Relaxed structures: P-1 HfZrO4(101) [baddeleyite (-101)] on P21/c BaO2H2(001)

3 cells of HfZrO4(101) on 2 of BaO2H2(001), with [10-1] along [100]; the film is strained by +0.0% and −0.6% in the plane and +0.3% along its normal. The learned potential PET-MAD placed the film on the substrate, for up to three pairs of terminations. DFT then relaxed up to 6 Å on each side of the interface, with the rest of the substrate held and the rest of the film rigid, and the same atoms of each slab alone.

The interface (32 Ba, 64 H, 30 Hf, 184 O and 30 Zr atoms), relaxed in r2SCAN+rVV10:
340
Lattice="6.6983 0 0 0 15.5805 0 0 0 51.84" pbc="T T F"
Ba 0.296 3.865 6.614
Ba 0.296 11.655 6.614
H 3.626 4.012 6.784
H 3.626 11.802 6.784
O 2.831 3.449 6.881
H 2.412 5.718 6.877
O 2.831 11.239 6.881
H 2.412 13.508 6.877
O 5.083 5.296 7.072
O 5.083 13.086 7.072
Ba 3.433 0.975 7.245
O 5.992 1.445 7.173
Ba 3.433 8.765 7.245
O 5.992 9.235 7.173
O 1.814 6.317 7.344
O 1.814 14.107 7.344
H 0.137 1.226 7.601
H 4.5 5.841 7.621
H 0.137 9.016 7.601
H 4.5 13.631 7.621
H 3.015 6.612 8.522
H 3.015 14.402 8.522
H 5.286 2.004 8.945
H 5.286 9.794 8.945
O 3.842 6.791 9.04
O 3.842 14.582 9.04
O 1.494 1.167 9.094
Ba 6.557 6.752 9.113
O 1.494 8.957 9.094
Ba 6.557 14.542 9.113
H 1.089 2.044 9.193
H 1.089 9.835 9.193
H 6.119 3.701 9.255
O 0.354 3.96 9.28
H 6.119 11.491 9.255
O 0.354 11.75 9.28
O 4.639 2.253 9.627
O 4.639 10.044 9.627
Ba 2.958 4.277 9.781
Ba 2.958 12.068 9.781
Ba 3.236 0.403 11.162
Ba 3.236 8.193 11.162
O 1.503 6.209 11.319
O 1.503 13.999 11.319
O 5.846 0.046 11.675
H 5.089 6.041 11.669
H 0.059 7.479 11.698
O 5.846 7.836 11.675
H 5.089 13.831 11.669
H 0.059 15.27 11.698
Ba 6.333 2.765 11.811
O 4.71 5.148 11.796
Ba 6.333 10.555 11.811
O 4.71 12.938 11.796
H 0.907 5.743 11.931
H 0.907 13.533 11.931
O 2.302 2.829 12.018
O 2.302 10.619 12.018
H 3.117 2.742 12.572
H 3.117 10.532 12.572
H 6.002 5.048 12.996
H 6.002 12.838 12.996
H 1.514 2.047 13.637
O 0.118 4.962 13.55
H 1.514 9.838 13.637
O 0.118 12.752 13.55
O 4.409 2.642 13.772
Ba 2.786 5.025 13.758
O 4.409 10.432 13.772
Ba 2.786 12.815 13.758
H 2.362 0.311 13.87
H 4.03 1.75 13.9
O 3.273 7.744 13.894
H 2.362 8.101 13.87
H 4.03 9.54 13.9
O 3.273 15.535 13.894
O 0.907 1.574 14.239
O 0.907 9.364 14.239
Ba 5.877 7.395 14.46
Ba 5.877 15.186 14.46
Ba 6.188 3.5 15.731
Ba 6.188 11.291 15.731
O 4.459 5.469 15.953
O 4.459 13.259 15.953
O 2.094 3.849 16.297
H 3.004 4.206 16.321
H 1.336 5.645 16.291
O 2.094 11.639 16.297
H 3.004 11.996 16.321
H 1.336 13.435 16.291
Ba 2.58 1.13 16.434
O 0.957 6.537 16.419
Ba 2.58 8.92 16.434
O 0.957 14.328 16.419
O 5.248 1.067 16.641
H 3.852 5.943 16.554
O 5.248 8.857 16.641
H 3.852 13.733 16.554
H 6.063 1.153 17.195
H 6.063 8.943 17.195
H 2.249 6.637 17.619
H 2.249 14.428 17.619
O 3.064 6.724 18.173
O 3.064 14.514 18.173
H 4.46 1.848 18.26
H 4.46 9.638 18.26
O 0.657 1.253 18.395
Ba 5.732 6.66 18.38
O 0.657 9.043 18.395
Ba 5.732 14.451 18.38
H 0.278 2.146 18.522
H 5.308 3.584 18.493
O 6.219 3.941 18.516
H 0.278 9.936 18.522
H 5.308 11.374 18.493
O 6.219 11.731 18.516
O 3.845 10.136 18.824
O 3.878 2.321 18.886
Ba 2.127 12.089 19.002
Ba 2.12 4.24 19.192
Ba 2.556 0.331 20.36
Ba 2.505 8.206 20.354
O 0.688 13.998 20.517
O 0.614 6.326 20.701
O 3.931 13.055 20.688
H 5.928 7.629 20.823
O 5.132 8.156 21.015
Ba 5.488 10.844 20.971
H 6.08 15.475 20.981
O 3.775 5.025 21.109
O 1.454 10.681 21.099
H 0.024 13.622 21.116
H 4.5 13.744 21.062
O 5.198 0.254 21.172
Ba 5.493 2.936 21.283
H 0.206 5.676 21.291
H 4.322 5.766 21.4
O 1.556 2.724 21.454
H 1.597 10.105 21.889
H 1.491 2.105 22.195
Ba 2.051 12.775 22.709
O 6.194 12.698 22.785
O 2.014 8.835 22.954
O 2.718 15.394 23.019
O 6.413 4.86 23.079
H 5.485 12.318 23.331
H 3.454 1.51 23.448
Ba 6.383 7.543 23.38
Ba 2.32 4.569 23.469
H 3.154 7.585 23.612
H 1.981 15.545 23.636
H 2.376 9.385 23.659
Ba 5.241 14.989 23.813
O 4.093 2.121 23.879
H 6.027 4.526 23.904
O 3.871 7.054 24.039
O 4.014 11.513 24.078
H 1.125 1.57 24.198
O 0.495 0.862 24.421
H 4.662 10.851 24.366
O 1.487 6.74 25.114
O 1.791 12.698 25.268
O 1.857 2.783 25.369
Hf 3.697 2.029 25.986
Hf 3.711 7.006 26.089
O 5.668 8.092 26.094
Hf 3.659 12.187 26.083
O 5.582 13.336 26.064
O 5.616 2.988 26.16
O 5.189 0.482 26.311
O 5.348 10.842 26.331
Hf 0.425 1.63 26.407
O 5.212 5.657 26.425
Hf 0.409 12.027 26.576
Hf 0.354 6.695 26.705
O 2.361 0.708 26.853
O 2.318 11.028 27.002
O 3.433 8.621 27.235
O 2.398 6.038 27.293
O 3.432 13.747 27.339
O 3.474 3.388 27.439
Zr 5.411 9.32 27.828
Zr 5.382 14.56 27.803
Zr 5.415 4.06 27.943
O 0.675 13.432 28.032
O 0.705 3.017 28.092
O 0.687 8.224 28.076
O 0.246 0.411 28.283
O 0.239 10.776 28.38
Zr 2.179 14.966 28.436
O 0.21 5.523 28.452
Zr 2.171 9.699 28.541
Zr 2.185 4.498 28.581
O 4.085 0.056 29.024
O 4.106 10.422 29.036
O 4.128 5.136 29.201
O 5.211 7.765 29.278
O 5.227 13 29.306
O 5.228 2.56 29.353
Hf 0.446 1.916 29.935
Hf 0.432 12.329 29.944
Hf 0.433 7.113 29.973
O 2.425 2.94 30.123
O 2.431 8.156 30.083
O 2.42 13.355 30.064
O 1.946 0.448 30.326
O 1.943 5.669 30.395
O 1.96 10.853 30.352
Hf 3.923 1.49 30.49
Hf 3.926 6.684 30.48
Hf 3.93 11.906 30.463
O 5.855 0.844 31.108
O 5.855 6.037 31.108
O 5.855 11.23 31.108
O 0.269 3.445 31.299
O 0.269 8.639 31.299
O 0.269 13.832 31.299
Zr 2.196 4.08 31.951
Zr 2.196 9.273 31.951
Zr 2.196 14.466 31.951
O 4.174 3.029 32.09
O 4.174 8.222 32.09
O 4.174 13.415 32.09
O 3.686 0.382 32.339
O 3.686 5.575 32.339
O 3.686 10.769 32.339
Zr 5.662 4.526 32.478
Zr 5.662 9.719 32.478
Zr 5.662 14.913 32.478
O 0.891 5.16 33.126
O 0.891 10.353 33.126
O 0.891 15.547 33.126
O 2.003 2.564 33.317
O 2.003 7.757 33.317
O 2.003 12.951 33.317
Hf 3.942 1.915 33.926
Hf 3.942 7.108 33.926
Hf 3.942 12.302 33.926
O 5.924 2.95 34.074
O 5.924 8.144 34.074
O 5.924 13.337 34.074
O 5.421 0.449 34.335
O 5.421 5.642 34.335
O 5.421 10.836 34.335
Hf 0.701 1.483 34.481
Hf 0.701 6.676 34.481
Hf 0.701 11.87 34.481
O 2.641 0.831 35.087
O 2.641 6.024 35.087
O 2.641 11.218 35.087
O 3.753 3.433 35.278
O 3.753 8.626 35.278
O 3.753 13.82 35.278
Zr 5.681 4.067 35.93
Zr 5.681 9.26 35.93
Zr 5.681 14.454 35.93
O 0.961 3.016 36.069
O 0.961 8.209 36.069
O 0.961 13.403 36.069
O 0.472 0.369 36.317
O 0.472 5.562 36.317
O 0.472 10.756 36.317
Zr 2.449 4.513 36.456
Zr 2.449 9.706 36.456
Zr 2.449 14.9 36.456
O 4.376 5.147 37.105
O 4.376 10.341 37.105
O 4.376 15.534 37.105
O 5.487 2.551 37.296
O 5.487 7.745 37.296
O 5.487 12.938 37.296
Hf 0.729 1.902 37.904
Hf 0.729 7.096 37.904
Hf 0.729 12.289 37.904
O 2.711 2.938 38.052
O 2.711 8.131 38.052
O 2.711 13.325 38.052
O 2.208 0.436 38.314
O 2.208 5.63 38.314
O 2.208 10.823 38.314
Hf 4.186 1.47 38.46
Hf 4.186 6.663 38.46
Hf 4.186 11.857 38.46
O 6.126 0.818 39.065
O 6.126 6.011 39.065
O 6.126 11.205 39.065
O 0.539 3.42 39.256
O 0.539 8.613 39.256
O 0.539 13.807 39.256
Zr 2.452 4.06 39.935
Zr 2.452 9.253 39.935
Zr 2.452 14.447 39.935
O 4.44 3.003 40.043
O 4.44 8.197 40.043
O 4.44 13.39 40.043
O 3.979 0.343 40.294
O 3.979 5.537 40.294
O 3.979 10.73 40.294
Zr 5.965 4.499 40.442
Zr 5.965 9.692 40.442
Zr 5.965 14.886 40.442
O 1.149 5.164 41.103
O 1.149 10.358 41.103
O 1.149 15.551 41.103
O 2.268 2.55 41.312
O 2.268 7.743 41.312
O 2.268 12.937 41.312
Hf 4.223 1.881 41.831
Hf 4.223 7.074 41.831
Hf 4.223 12.268 41.831
O 6.159 2.919 42.04
O 6.159 8.112 42.04
O 6.159 13.306 42.04
O 5.686 0.407 42.375
O 5.686 5.6 42.375
O 5.686 10.794 42.375
Hf 0.973 1.511 42.585
Hf 0.973 6.705 42.585
Hf 0.973 11.898 42.585
O 2.945 0.747 43.013
O 2.945 5.94 43.013
O 2.945 11.133 43.013
O 3.997 3.285 43.245
O 3.997 8.479 43.245
O 3.997 13.672 43.245
Zr 5.963 4.172 43.883
Zr 5.963 9.366 43.883
Zr 5.963 14.559 43.883
O 1.111 3.023 44.076
O 1.111 8.216 44.076
O 1.111 13.41 44.076
O 0.774 0.308 44.291
Zr 2.719 4.443 44.268
O 0.774 5.502 44.291
Zr 2.719 9.636 44.268
O 0.774 10.695 44.291
Zr 2.719 14.83 44.268
O 4.505 4.683 45.21
O 4.505 9.877 45.21
O 4.505 15.07 45.21

The strained slab of P-1 HfZrO4(101) [baddeleyite (-101)] alone (30 Hf, 120 O and 30 Zr atoms), relaxed in r2SCAN+rVV10:
180
Lattice="6.6983 0 0 0 15.5805 0 0 0 33.6" pbc="T T F"
O 1.893 1.981 6.808
O 1.893 7.172 6.808
O 1.893 12.37 6.808
O 5.631 2.927 7.724
O 5.631 8.12 7.723
O 5.631 13.314 7.723
Hf 3.669 1.883 7.761
Hf 3.669 7.076 7.761
Hf 3.67 12.27 7.76
O 5.266 0.485 7.944
O 5.265 5.678 7.945
O 5.266 10.873 7.944
Hf 0.426 1.62 8.148
Hf 0.426 6.813 8.148
Hf 0.426 12.008 8.147
O 3.423 3.499 8.868
O 3.423 8.693 8.867
O 3.423 13.885 8.868
O 2.455 0.926 8.979
O 2.455 6.121 8.981
O 2.455 11.312 8.978
Zr 5.413 4.145 9.428
Zr 5.413 9.339 9.428
Zr 5.413 14.533 9.428
O 0.688 3.041 9.64
O 0.688 8.234 9.64
O 0.688 13.428 9.64
O 0.238 0.373 9.94
O 0.238 5.566 9.94
O 0.238 10.76 9.94
Zr 2.18 4.511 10.179
Zr 2.18 9.705 10.178
Zr 2.18 14.898 10.179
O 4.138 5.098 10.787
O 4.138 10.293 10.786
O 4.138 15.486 10.787
O 5.21 2.526 10.856
O 5.21 7.72 10.856
O 5.211 12.914 10.856
Hf 0.421 1.91 11.534
Hf 0.421 7.104 11.534
Hf 0.421 12.297 11.534
O 2.418 2.938 11.683
O 2.418 8.132 11.683
O 2.418 13.325 11.683
O 1.935 0.457 11.979
O 1.935 5.65 11.979
O 1.935 10.844 11.979
Hf 3.931 1.478 12.069
Hf 3.931 6.672 12.069
Hf 3.931 11.865 12.069
O 5.858 0.83 12.703
O 5.858 6.024 12.703
O 5.858 11.217 12.703
O 0.272 3.432 12.894
O 0.272 8.626 12.894
O 0.272 13.819 12.894
Zr 2.2 4.066 13.547
Zr 2.2 9.26 13.547
Zr 2.2 14.453 13.547
O 4.177 3.015 13.686
O 4.177 8.209 13.686
O 4.177 13.402 13.686
O 3.689 0.368 13.934
O 3.689 5.562 13.934
O 3.689 10.755 13.934
Zr 5.665 4.512 14.073
Zr 5.665 9.706 14.073
Zr 5.665 14.899 14.073
O 0.894 5.147 14.722
O 0.894 10.34 14.722
O 0.894 15.534 14.722
O 2.006 2.551 14.913
O 2.006 7.744 14.913
O 2.006 12.938 14.913
Hf 3.946 1.902 15.521
Hf 3.946 7.095 15.521
Hf 3.946 12.289 15.521
O 5.927 2.937 15.669
O 5.927 8.131 15.669
O 5.927 13.324 15.669
O 5.424 0.436 15.931
O 5.424 5.629 15.931
O 5.424 10.823 15.931
Hf 0.704 1.47 16.077
Hf 0.704 6.663 16.077
Hf 0.704 11.856 16.077
O 2.644 0.818 16.682
O 2.644 6.011 16.682
O 2.644 11.204 16.682
O 3.756 3.419 16.873
O 3.756 8.613 16.873
O 3.756 13.806 16.873
Zr 5.684 4.053 17.526
Zr 5.684 9.247 17.526
Zr 5.684 14.44 17.526
O 0.964 3.002 17.665
O 0.964 8.196 17.665
O 0.964 13.389 17.665
O 0.475 0.356 17.913
O 0.475 5.549 17.913
O 0.475 10.743 17.913
Zr 2.452 4.5 18.052
Zr 2.452 9.693 18.052
Zr 2.452 14.886 18.052
O 4.379 5.134 18.7
O 4.379 10.327 18.7
O 4.379 15.521 18.7
O 5.49 2.538 18.891
O 5.49 7.731 18.891
O 5.49 12.925 18.891
Hf 0.732 1.889 19.5
Hf 0.732 7.082 19.5
Hf 0.732 12.276 19.5
O 2.714 2.924 19.648
O 2.714 8.118 19.648
O 2.714 13.311 19.648
O 2.211 0.423 19.909
O 2.211 5.616 19.909
O 2.211 10.81 19.909
Hf 4.189 1.457 20.055
Hf 4.189 6.65 20.055
Hf 4.189 11.844 20.055
O 6.129 0.805 20.661
O 6.129 5.998 20.661
O 6.129 11.192 20.661
O 0.543 3.407 20.852
O 0.543 8.6 20.852
O 0.543 13.794 20.852
Zr 2.455 4.046 21.531
Zr 2.455 9.24 21.531
Zr 2.455 14.433 21.531
O 4.443 2.99 21.638
O 4.443 8.183 21.638
O 4.443 13.377 21.638
O 3.982 0.33 21.89
O 3.982 5.524 21.89
O 3.982 10.717 21.89
Zr 5.969 4.485 22.037
Zr 5.969 9.679 22.037
Zr 5.969 14.872 22.037
O 1.152 5.151 22.699
O 1.152 10.344 22.699
O 1.152 15.538 22.699
O 2.272 2.536 22.908
O 2.272 7.73 22.908
O 2.272 12.923 22.908
Hf 4.226 1.867 23.427
Hf 4.226 7.061 23.427
Hf 4.226 12.254 23.427
O 6.162 2.905 23.636
O 6.162 8.099 23.636
O 6.162 13.292 23.636
O 5.689 0.393 23.971
O 5.689 5.587 23.971
O 5.689 10.78 23.971
Hf 0.976 1.498 24.181
Hf 0.976 6.691 24.181
Hf 0.976 11.885 24.181
O 2.949 0.733 24.608
O 2.949 5.927 24.608
O 2.949 11.12 24.608
O 4 3.272 24.841
O 4 8.465 24.841
O 4 13.659 24.841
Zr 5.966 4.159 25.478
Zr 5.966 9.352 25.478
Zr 5.966 14.546 25.478
O 1.115 3.01 25.672
O 1.115 8.203 25.672
O 1.115 13.397 25.672
O 0.777 0.295 25.887
Zr 2.722 4.43 25.864
O 0.777 5.488 25.887
Zr 2.722 9.623 25.864
O 0.777 10.682 25.887
Zr 2.722 14.817 25.864
O 4.508 4.67 26.805
O 4.508 9.864 26.805
O 4.508 15.057 26.805

The interface (32 Ba, 64 H, 30 Hf, 184 O and 30 Zr atoms), relaxed in r2SCAN+rVV10:
340
Lattice="6.6983 0 0 0 15.5805 0 0 0 51.84" pbc="T T F"
Ba 0.296 3.865 6.605
Ba 0.296 11.655 6.605
H 3.626 4.012 6.775
H 3.626 11.802 6.775
O 2.831 3.449 6.872
H 2.412 5.718 6.868
O 2.831 11.239 6.872
H 2.412 13.508 6.868
O 5.083 5.296 7.063
O 5.083 13.086 7.063
Ba 3.433 0.975 7.236
O 5.992 1.445 7.163
Ba 3.433 8.765 7.236
O 5.992 9.235 7.163
O 1.814 6.317 7.335
O 1.814 14.107 7.335
H 0.137 1.226 7.592
H 4.5 5.841 7.612
H 0.137 9.016 7.592
H 4.5 13.631 7.612
H 3.015 6.612 8.513
H 3.015 14.402 8.513
H 5.286 2.004 8.936
H 5.286 9.794 8.936
O 3.842 6.791 9.031
O 3.842 14.582 9.031
O 1.494 1.167 9.085
Ba 6.557 6.752 9.103
O 1.494 8.957 9.085
Ba 6.557 14.542 9.103
H 1.089 2.044 9.184
H 6.119 3.701 9.246
H 1.089 9.835 9.184
H 6.119 11.491 9.246
O 0.354 3.96 9.271
O 0.354 11.75 9.271
O 4.639 2.253 9.618
O 4.639 10.044 9.618
Ba 2.958 4.277 9.772
Ba 2.958 12.068 9.772
Ba 3.236 0.403 11.153
Ba 3.236 8.193 11.153
O 1.503 6.209 11.31
O 1.503 13.999 11.31
O 5.846 0.046 11.666
H 5.089 6.041 11.66
H 0.059 7.479 11.689
O 5.846 7.836 11.666
H 5.089 13.831 11.66
H 0.059 15.27 11.689
Ba 6.333 2.765 11.802
O 4.71 5.148 11.787
Ba 6.333 10.555 11.802
O 4.71 12.938 11.787
H 0.907 5.743 11.922
H 0.907 13.533 11.922
O 2.302 2.829 12.009
O 2.302 10.619 12.009
H 3.117 2.742 12.563
H 3.117 10.532 12.563
H 6.002 5.048 12.987
H 6.002 12.838 12.987
O 0.118 4.962 13.541
O 0.118 12.752 13.541
H 1.514 2.047 13.628
H 1.514 9.838 13.628
Ba 2.786 5.025 13.749
Ba 2.786 12.815 13.749
O 4.409 2.642 13.763
O 4.409 10.432 13.763
H 2.362 0.311 13.861
H 4.03 1.75 13.891
O 3.273 7.744 13.885
H 2.362 8.101 13.861
H 4.03 9.54 13.891
O 3.273 15.535 13.885
O 0.907 1.574 14.229
O 0.907 9.364 14.229
Ba 5.877 7.395 14.451
Ba 5.877 15.186 14.451
Ba 6.188 3.5 15.722
Ba 6.188 11.291 15.722
O 4.459 5.469 15.944
O 4.459 13.259 15.944
O 2.094 3.849 16.288
H 3.004 4.206 16.311
H 1.336 5.645 16.282
O 2.094 11.639 16.288
H 3.004 11.996 16.311
H 1.336 13.435 16.282
Ba 2.58 1.13 16.424
O 0.957 6.537 16.41
Ba 2.58 8.92 16.424
O 0.957 14.328 16.41
H 3.852 5.943 16.545
H 3.852 13.733 16.545
O 5.248 1.067 16.631
O 5.248 8.857 16.631
H 6.063 1.153 17.186
H 6.063 8.943 17.186
H 2.249 6.637 17.61
H 2.249 14.428 17.61
O 3.064 6.724 18.164
O 3.064 14.514 18.164
H 4.46 1.848 18.251
H 4.46 9.638 18.251
O 0.657 1.253 18.386
Ba 5.732 6.66 18.371
O 0.657 9.043 18.386
Ba 5.732 14.451 18.371
H 0.278 2.146 18.513
H 5.308 3.584 18.484
O 6.219 3.941 18.507
H 0.278 9.936 18.513
H 5.308 11.374 18.484
O 6.219 11.731 18.507
O 3.87 10.131 18.847
O 3.855 2.275 18.887
Ba 2.153 12.074 19.042
Ba 2.127 4.248 19.076
Ba 2.456 8.17 20.298
Ba 2.421 0.431 20.456
O 0.702 6.122 20.563
O 0.681 13.883 20.636
O 4.03 5.255 20.863
H 6.588 5.754 20.937
O 4.139 13.029 20.884
H 6.521 13.504 20.869
H 4.401 13.968 20.853
O 5.084 0.107 20.971
H 4.431 6.122 21.049
Ba 5.512 10.725 21.011
H 6.022 15.443 20.957
H 6.002 7.645 21.123
O 5.116 8.038 21.086
Ba 5.413 2.836 21.228
O 1.473 10.575 21.188
O 1.347 2.818 21.299
H 2.083 2.732 21.959
H 1.647 10.041 21.982
Ba 2.092 5.199 22.82
O 2.319 8.024 22.837
Ba 2.079 12.672 22.792
O 3.493 2.958 22.928
O 2.646 15.165 23.106
O 4.174 10.886 23.208
H 0.657 1.278 23.505
Ba 5.133 14.529 23.593
H 2.442 0.288 23.749
H 1.906 7.833 23.691
H 5.574 11.739 23.669
H 3.316 2.477 23.751
O 6.421 12.234 23.844
O 6.496 1.13 23.922
Ba 4.786 8.33 23.86
O 6.362 5.845 24.021
H 3.574 10.943 23.97
H 5.671 5.17 24.075
H 1.156 9.563 24.069
O 0.295 9.581 24.501
O 2.172 11.63 25.128
O 2.155 1.489 25.237
O 2.209 6.364 25.189
Zr 0.096 11.294 25.828
Zr 0.185 1.121 26.019
Zr 0.185 6.177 26.101
O 4.892 12.46 26.114
O 4.961 2.119 26.237
O 4.93 7.257 26.188
O 5.232 15.192 26.204
O 5.098 9.943 26.314
O 5.309 4.808 26.468
Zr 3.438 0.797 26.6
Zr 3.386 11.138 26.636
Zr 3.471 5.888 26.687
O 1.471 15.424 26.995
O 1.44 10.304 27.133
O 1.484 5.084 27.197
O 0.412 7.754 27.341
O 0.412 12.896 27.265
O 0.445 2.564 27.403
Hf 5.174 13.638 27.798
Hf 5.168 3.261 27.936
Hf 5.131 8.484 27.893
O 3.152 2.193 28.128
O 3.143 7.389 28.09
O 3.154 12.592 28.095
O 3.603 9.879 28.448
O 3.62 15.084 28.359
O 3.628 4.669 28.463
Hf 1.649 8.89 28.545
Hf 1.638 14.042 28.473
Hf 1.683 3.657 28.616
O 6.432 14.749 29.031
O 6.411 9.53 29.11
O 6.447 4.316 29.172
O 5.325 1.73 29.345
O 5.315 6.93 29.311
O 5.317 12.15 29.306
Zr 3.408 1.062 29.999
Zr 3.41 6.291 30.016
Zr 3.407 11.488 29.998
O 1.43 2.125 30.145
O 1.425 7.34 30.125
O 1.421 12.536 30.113
O 1.9 4.808 30.413
O 1.873 10 30.384
O 1.881 15.165 30.35
Zr 6.623 0.636 30.49
Zr 6.62 5.857 30.51
Zr 6.613 11.057 30.489
O 4.698 0.015 31.167
O 4.698 5.208 31.167
O 4.698 10.402 31.167
O 3.586 2.611 31.358
O 3.586 7.804 31.358
O 3.586 12.998 31.358
Hf 1.646 3.26 31.966
Hf 1.646 8.453 31.966
Hf 1.646 13.647 31.966
O 6.363 2.224 32.114
O 6.363 7.418 32.114
O 6.363 12.611 32.114
O 0.167 4.726 32.376
O 0.167 9.919 32.376
O 0.167 15.113 32.376
Hf 4.888 3.692 32.522
Hf 4.888 8.885 32.522
Hf 4.888 14.079 32.522
O 2.948 4.344 33.127
O 2.948 9.537 33.127
O 2.948 14.731 33.127
O 1.835 1.742 33.318
O 1.835 6.935 33.318
O 1.835 12.129 33.318
Zr 6.606 1.108 33.97
Zr 6.606 6.301 33.97
Zr 6.606 11.495 33.97
O 4.628 2.159 34.109
O 4.628 7.352 34.109
O 4.628 12.546 34.109
O 5.116 4.806 34.358
O 5.116 9.999 34.358
O 5.116 15.193 34.358
Zr 3.14 0.662 34.497
Zr 3.14 5.855 34.497
Zr 3.14 11.049 34.497
O 1.213 0.027 35.145
O 1.213 5.221 35.145
O 1.213 10.414 35.145
O 0.101 2.623 35.336
O 0.101 7.817 35.336
O 0.101 13.01 35.336
Hf 4.86 3.272 35.945
Hf 4.86 8.466 35.945
Hf 4.86 13.659 35.945
O 2.878 2.237 36.093
O 2.878 7.43 36.093
O 2.878 12.624 36.093
O 3.381 4.738 36.354
O 3.381 9.932 36.354
O 3.381 15.125 36.354
Hf 1.403 3.704 36.5
Hf 1.403 8.898 36.5
Hf 1.403 14.091 36.5
O 6.161 4.356 37.106
O 6.161 9.55 37.106
O 6.161 14.743 37.106
O 5.049 1.755 37.297
O 5.049 6.948 37.297
O 5.049 12.142 37.297
Zr 3.121 1.121 37.949
Zr 3.121 6.314 37.949
Zr 3.121 11.508 37.949
O 1.143 2.171 38.088
O 1.143 7.365 38.088
O 1.143 12.558 38.088
O 1.631 4.818 38.336
O 1.631 10.012 38.336
O 1.631 15.205 38.336
Zr 6.353 0.674 38.475
Zr 6.353 5.868 38.475
Zr 6.353 11.061 38.475
O 4.427 0.04 39.124
O 4.427 5.234 39.124
O 4.427 10.427 39.124
O 3.315 2.636 39.315
O 3.315 7.829 39.315
O 3.315 13.023 39.315
Hf 1.396 3.29 39.955
Hf 1.396 8.483 39.955
Hf 1.396 13.677 39.955
O 6.098 2.249 40.062
O 6.098 7.442 40.062
O 6.098 12.636 40.062
O 6.57 4.738 40.331
O 6.57 9.931 40.331
O 6.57 15.124 40.331
Hf 4.579 3.717 40.492
Hf 4.579 8.91 40.492
Hf 4.579 14.104 40.492
O 2.692 4.389 41.115
O 2.692 9.582 41.115
O 2.692 14.776 41.115
O 1.571 1.789 41.328
O 1.571 6.983 41.328
O 1.571 12.176 41.328
Zr 6.32 1.117 41.859
Zr 6.32 6.31 41.859
Zr 6.32 11.504 41.859
O 4.384 2.179 42.078
O 4.384 7.373 42.078
O 4.384 12.566 42.078
O 4.849 4.814 42.404
O 4.849 10.007 42.404
O 4.849 15.201 42.404
Zr 2.869 0.746 42.614
Zr 2.869 5.94 42.614
Zr 2.869 11.133 42.614
O 0.903 5.16 43.045
O 0.903 10.354 43.045
O 0.903 15.547 43.045
O 6.55 2.517 43.286
O 6.55 7.711 43.286
O 6.55 12.904 43.286
Hf 4.576 3.415 43.911
Hf 4.576 8.608 43.911
Hf 4.576 13.802 43.911
O 2.734 2.279 44.117
O 2.734 7.472 44.117
O 2.734 12.666 44.117
Hf 1.121 3.677 44.295
O 3.066 4.732 44.323
Hf 1.121 8.87 44.295
O 3.066 9.926 44.323
Hf 1.121 14.064 44.295
O 3.066 15.119 44.323
O 6.04 3.924 45.224
O 6.04 9.117 45.224
O 6.04 14.311 45.224
